Relaxed structures: Pm-3n W(111) on P63/mmc C(0001)

1 cell of W(111) on 9 of C(0001), with [1-10] along [11-20]; the film is strained by +3.4% and +3.4% in the plane and −2.9% along its normal. The learned potential PET-MAD placed the film on the substrate, for up to three pairs of terminations. DFT then relaxed up to 6 Å on each side of the interface, with the rest of the substrate held and the rest of the film rigid, and the same atoms of each slab alone.

The interface (C72W32), relaxed in r2SCAN+rVV10:
104
Lattice="7.368 0 0 -3.684 6.3809 0 0 0 35.84" pbc="T T F"
C -0.019 1.413 6.823
C 2.437 1.413 6.823
C 4.893 1.413 6.823
C 1.209 2.122 6.823
C 3.665 2.122 6.823
C 6.121 2.122 6.823
C -1.247 3.541 6.823
C 1.209 3.541 6.823
C 3.665 3.541 6.823
C -0.019 4.249 6.823
C 2.437 4.249 6.823
C 4.893 4.249 6.823
C -2.475 5.668 6.823
C -0.019 5.668 6.823
C 2.437 5.668 6.823
C -1.247 6.376 6.823
C 1.209 6.376 6.823
C 3.665 6.376 6.823
C 1.222 0.707 10.327
C 3.678 0.707 10.327
C 6.134 0.707 10.327
C 1.222 2.125 10.326
C 3.678 2.125 10.326
C 6.134 2.125 10.326
C -0.006 2.834 10.327
C 2.45 2.834 10.327
C 4.906 2.834 10.327
C -0.006 4.252 10.326
C 2.45 4.252 10.326
C 4.906 4.252 10.326
C -1.234 4.961 10.327
C 1.222 4.961 10.327
C 3.678 4.961 10.327
C -1.234 6.379 10.326
C 1.222 6.379 10.326
C 3.678 6.379 10.326
C 0.025 0.012 13.708
C 2.481 0.012 13.722
C 4.937 0.011 13.709
C 0.026 1.429 13.72
C 2.482 1.43 13.722
C 4.938 1.429 13.719
C -1.202 2.138 13.726
C 1.254 2.139 13.722
C 3.71 2.138 13.722
C -1.203 3.557 13.732
C 1.254 3.557 13.719
C 3.709 3.556 13.72
C -2.431 4.266 13.726
C 0.025 4.266 13.726
C 2.482 4.265 13.709
C -2.431 5.684 13.719
C 0.025 5.684 13.72
C 2.482 5.683 13.703
C 0.075 0.003 16.922
C 4.971 0.034 16.918
C 2.495 4.26 16.929
C 6.199 0.724 16.955
C 1.283 4.978 16.957
C 3.741 4.975 16.963
C 2.517 0.022 17.133
C 1.292 0.724 17.075
C 3.738 0.727 17.078
C 1.29 2.133 17.141
C 3.733 2.14 17.138
C 2.512 2.844 17.088
C -1.155 2.135 17.208
C 4.968 2.845 17.22
C 0.062 2.851 17.221
C -2.411 4.258 17.212
C 0.054 4.285 17.209
C -1.174 4.981 17.214
W 2.505 5.698 18.796
W 4.324 3.439 19.447
W -0.365 5.245 19.449
W -0.146 2.022 19.453
W 2.506 1.441 20.195
W 5.331 0.892 20.791
W 1.57 4.168 20.787
W -3.073 5.651 20.789
W -1.18 3.571 21.391
W 0.691 1.437 22.201
W 3.406 3.015 22.2
W -0.269 6.254 22.204
W 2.503 5.695 22.896
W 5.286 1.998 23.586
W 0.635 3.575 23.586
W -2.091 5.135 23.584
W 2.503 1.442 24.287
W -0.269 0.902 25.004
W 3.424 4.111 25.004
W 0.673 5.691 25.004
W -1.179 3.57 25.755
W 4.29 1.472 26.413
W 1.583 2.973 26.411
W -2.044 6.258 26.412
W 2.508 5.695 27.04
W -0.351 1.955 27.82
W 4.387 3.655 27.821
W -0.196 5.088 27.823
W 2.506 1.442 28.557
W 5.039 0.653 28.934
W 1.928 4.03 28.937
W -3.116 6.022 28.934

The strained slab of Pm-3n W(111) alone (W32), relaxed in r2SCAN+rVV10:
32
Lattice="7.368 0 0 -3.684 6.3809 0 0 0 23.04" pbc="T T F"
W 2.52 5.692 6.501
W -0.09 2.087 7.211
W 4.367 3.373 7.205
W -0.447 5.24 7.212
W 2.513 1.445 7.693
W 5.335 0.894 8.308
W 1.568 4.168 8.305
W -3.061 5.651 8.31
W -1.177 3.566 9.082
W 0.691 1.42 9.796
W 3.397 3.022 9.79
W -0.245 6.254 9.793
W 2.507 5.695 10.481
W 5.285 1.976 11.19
W 0.66 3.579 11.19
W -2.101 5.154 11.187
W 2.509 1.443 11.88
W -0.263 0.903 12.597
W 3.43 4.111 12.596
W 0.679 5.692 12.596
W -1.173 3.57 13.347
W 4.296 1.473 14.006
W 1.589 2.974 14.003
W -2.038 6.259 14.004
W 2.514 5.696 14.633
W -0.345 1.955 15.412
W 4.393 3.656 15.413
W -0.19 5.088 15.415
W 2.512 1.442 16.15
W 5.044 0.653 16.526
W 1.934 4.031 16.529
W -3.11 6.022 16.526

The interface (C72W32), relaxed in r2SCAN+rVV10:
104
Lattice="7.368 0 0 -3.684 6.3809 0 0 0 35.84" pbc="T T F"
C -0.019 1.413 6.584
C 2.437 1.413 6.584
C 4.893 1.413 6.584
C 1.209 2.122 6.584
C 3.665 2.122 6.584
C 6.121 2.122 6.584
C -1.247 3.541 6.584
C 1.209 3.541 6.584
C 3.665 3.541 6.584
C -0.019 4.249 6.584
C 2.437 4.249 6.584
C 4.893 4.249 6.584
C -2.475 5.668 6.584
C -0.019 5.668 6.584
C 2.437 5.668 6.584
C -1.247 6.376 6.584
C 1.209 6.376 6.584
C 3.665 6.376 6.584
C 1.222 0.707 10.087
C 3.678 0.707 10.087
C 6.134 0.707 10.087
C 1.222 2.125 10.087
C 3.678 2.125 10.087
C 6.134 2.125 10.087
C -0.006 2.834 10.087
C 2.45 2.834 10.087
C 4.906 2.834 10.087
C -0.006 4.252 10.087
C 2.45 4.252 10.087
C 4.906 4.252 10.087
C -1.234 4.961 10.087
C 1.222 4.961 10.087
C 3.678 4.961 10.087
C -1.234 6.379 10.087
C 1.222 6.379 10.087
C 3.678 6.379 10.087
C -0.007 1.381 13.449
C 2.448 1.384 13.45
C 1.219 2.092 13.445
C 4.906 1.384 13.46
C 3.677 2.091 13.458
C 6.134 2.093 13.458
C -1.236 3.511 13.461
C 1.222 3.51 13.451
C 3.676 3.509 13.462
C -0.007 4.218 13.458
C 2.449 4.22 13.459
C 4.903 4.22 13.465
C -2.461 5.638 13.461
C -0.008 5.636 13.461
C 2.448 5.638 13.46
C -1.234 6.348 13.458
C 1.22 6.346 13.465
C 3.677 6.345 13.457
C 1.192 2.027 16.598
C 1.174 0.618 16.666
C 3.637 2.028 16.737
C -0.023 2.746 16.667
C 2.422 2.717 16.666
C -0.035 4.141 16.734
C 3.656 6.289 16.735
C 3.633 0.608 16.804
C 6.111 0.619 16.807
C 6.116 2.031 16.773
C 2.42 4.137 16.771
C 1.198 4.846 16.8
C -1.279 6.29 16.771
C 4.868 2.733 16.87
C 4.876 4.154 16.91
C -1.259 4.859 16.87
C 3.649 4.871 16.872
C 1.191 6.277 16.892
W 5.58 1.603 18.993
W 2.277 4.856 18.979
W -0.617 6.079 18.992
W 4.863 4.178 19.555
W 0.248 0.535 20.235
W 2.967 1.992 20.23
W 0.341 3.625 20.234
W 1.186 6.306 20.927
W 5.78 2.629 21.631
W 3.068 4.164 21.628
W -1.61 5.74 21.634
W 1.184 2.05 22.298
W 3.947 1.52 23.025
W 0.263 4.708 23.025
W 3.03 6.302 23.025
W 4.865 4.175 23.759
W 2.092 0.473 24.437
W -0.635 2.053 24.438
W 2.096 3.623 24.438
W 1.185 6.305 25.14
W -0.703 4.196 25.85
W 3.953 5.725 25.848
W 3.987 2.612 25.851
W 1.188 2.052 26.537
W 5.815 1.444 27.299
W 2.033 4.723 27.297
W -0.604 6.361 27.293
W 4.865 4.175 27.94
W 0.467 0.412 28.447
W 0.122 3.504 28.442
W 2.974 2.236 28.451
W 1.185 6.307 29.105

The strained slab of Pm-3n W(111) alone (W32), relaxed in r2SCAN+rVV10:
32
Lattice="7.368 0 0 -3.684 6.3809 0 0 0 23.04" pbc="T T F"
W 5.433 1.591 6.505
W 2.336 4.95 6.497
W -0.56 5.946 6.5
W 4.853 4.168 6.973
W 0.188 0.504 7.632
W 2.996 1.943 7.63
W 0.346 3.663 7.638
W 1.175 6.292 8.401
W 5.8 2.615 9.062
W 3.052 4.125 9.059
W -1.637 5.745 9.064
W 1.177 2.035 9.708
W 3.938 1.512 10.467
W 0.251 4.692 10.468
W 3.024 6.284 10.47
W 4.858 4.162 11.178
W 2.083 0.458 11.866
W -0.643 2.038 11.868
W 2.087 3.608 11.868
W 1.177 6.29 12.57
W 3.979 2.597 13.281
W -0.711 4.181 13.28
W 3.944 5.71 13.278
W 1.179 2.037 13.967
W 5.807 1.429 14.729
W 2.025 4.708 14.727
W -0.613 6.346 14.723
W 4.856 4.16 15.37
W 0.459 0.397 15.877
W 2.966 2.221 15.881
W 0.113 3.489 15.872
W 1.177 6.292 16.535
